Relaxed surfaces of MgZrIr2Sb2 (P-4m2)

Miller indices refer to the conventional cell with roughly a = 4.5 Å, c = 6.3 Å. A slab's termination, or an adsorbate's site, needn't be the most stable one. Unless it was free, the lattice is the bulk crystal's, which may come from another functional.

A (101) slab with C added as an adsorbate (1 C, 8 Ir, 4 Mg, 8 Sb and 4 Zr atoms), relaxed in RPBE with the first 12 atoms held:
25
Lattice="-9.0109 0 0 -4.5055 -7.8365 0 0 0 20.5296" pbc="T T F"
Sb -9.011 -2.579 6.32
Sb -4.505 -2.579 6.32
Sb -11.264 -6.451 6.432
Sb -6.758 -6.451 6.432
Ir -6.758 -3.8 7.176
Ir -2.253 -3.8 7.176
Ir -9.011 -0.012 7.215
Ir -4.505 -0.012 7.215
Mg -9.011 -5.181 8.093
Mg -4.505 -5.181 8.093
Zr -6.758 -1.262 8.093
Zr -2.253 -1.262 8.093
Sb -9.024 -7.807 9.884
Sb -4.498 -7.722 9.941
Sb -2.274 -3.898 9.942
Sb -6.731 -3.886 9.951
Ir -6.784 -1.142 10.773
Ir -2.248 -1.136 10.75
Ir -9.006 -5.305 10.855
Ir -4.52 -5.248 11.191
Mg -9.022 -2.614 11.582
Zr -6.859 -6.524 11.724
Mg -4.511 -2.505 11.663
Zr -11.005 -6.608 11.966
C -3.68 -5.472 12.77

A (101) slab with C added as an adsorbate (1 C, 8 Ir, 4 Mg, 8 Sb and 4 Zr atoms), relaxed in RPBE with the first 12 atoms held:
25
Lattice="-9.0109 0 0 -4.5055 -7.8365 0 0 0 20.5296" pbc="T T F"
Sb -9.011 -2.579 6.32
Sb -4.505 -2.579 6.32
Sb -11.264 -6.451 6.432
Sb -6.758 -6.451 6.432
Ir -6.758 -3.8 7.176
Ir -2.253 -3.8 7.176
Ir -9.011 -0.012 7.215
Ir -4.505 -0.012 7.215
Mg -9.011 -5.181 8.093
Mg -4.505 -5.181 8.093
Zr -6.758 -1.262 8.093
Zr -2.253 -1.262 8.093
Sb -4.506 -7.779 9.883
Sb -9.011 -7.723 9.982
Sb -6.748 -3.907 9.955
Sb -2.263 -3.907 9.955
Ir -6.776 -1.145 10.734
Ir -2.235 -1.145 10.734
Ir -9.011 -5.235 10.937
Ir -4.505 -5.218 10.905
Mg -4.506 -2.549 11.534
Mg -9.011 -2.567 11.616
Zr -11.367 -6.528 11.879
Zr -6.655 -6.528 11.879
C -4.505 -6.233 12.587

A (101) slab with C added as an adsorbate (1 C, 8 Ir, 4 Mg, 8 Sb and 4 Zr atoms), relaxed in RPBE with the first 12 atoms held:
25
Lattice="-9.0109 0 0 -4.5055 -7.8365 0 0 0 20.5296" pbc="T T F"
Sb -9.011 -2.579 6.32
Sb -4.505 -2.579 6.32
Sb -11.264 -6.451 6.432
Sb -6.758 -6.451 6.432
Ir -6.758 -3.8 7.176
Ir -2.253 -3.8 7.176
Ir -9.011 -0.012 7.215
Ir -4.505 -0.012 7.215
Mg -9.011 -5.181 8.093
Mg -4.505 -5.181 8.093
Zr -6.758 -1.262 8.093
Zr -2.253 -1.262 8.093
Sb -4.505 -7.502 9.736
Sb -11.214 -3.908 9.933
Sb -6.808 -3.908 9.933
Sb -4.505 -0.157 9.998
Ir -9.011 -5.51 10.87
Ir -4.505 -5.191 10.914
Ir -7.144 -1.224 10.897
Ir -1.867 -1.224 10.897
C -9.011 -1.321 11.43
Zr -11.31 -6.467 11.733
Zr -6.712 -6.467 11.733
Mg -4.505 -2.608 11.68
Mg -9.011 -3.332 12.232

A (101) slab (8 Ir, 4 Mg, 8 Sb and 4 Zr atoms), relaxed in RPBE with the first 12 atoms held:
24
Lattice="-9.0109 0 0 -4.5055 -7.8365 0 0 0 20.5296" pbc="T T F"
Sb -9.011 -2.579 6.32
Sb -4.505 -2.579 6.32
Sb -11.264 -6.451 6.432
Sb -6.758 -6.451 6.432
Ir -6.758 -3.8 7.176
Ir -2.253 -3.8 7.176
Ir -9.011 -0.012 7.215
Ir -4.505 -0.012 7.215
Mg -9.011 -5.181 8.093
Mg -4.505 -5.181 8.093
Zr -6.758 -1.262 8.093
Zr -2.253 -1.262 8.093
Sb -9.011 -7.783 9.934
Sb -4.505 -7.784 9.935
Sb -6.758 -3.856 9.953
Sb -2.254 -3.857 9.954
Ir -9.011 -5.278 10.836
Ir -4.506 -5.279 10.836
Ir -6.757 -1.13 10.759
Ir -2.253 -1.131 10.758
Mg -9.011 -2.596 11.599
Mg -4.507 -2.596 11.601
Zr -11.263 -6.447 11.683
Zr -6.759 -6.446 11.682
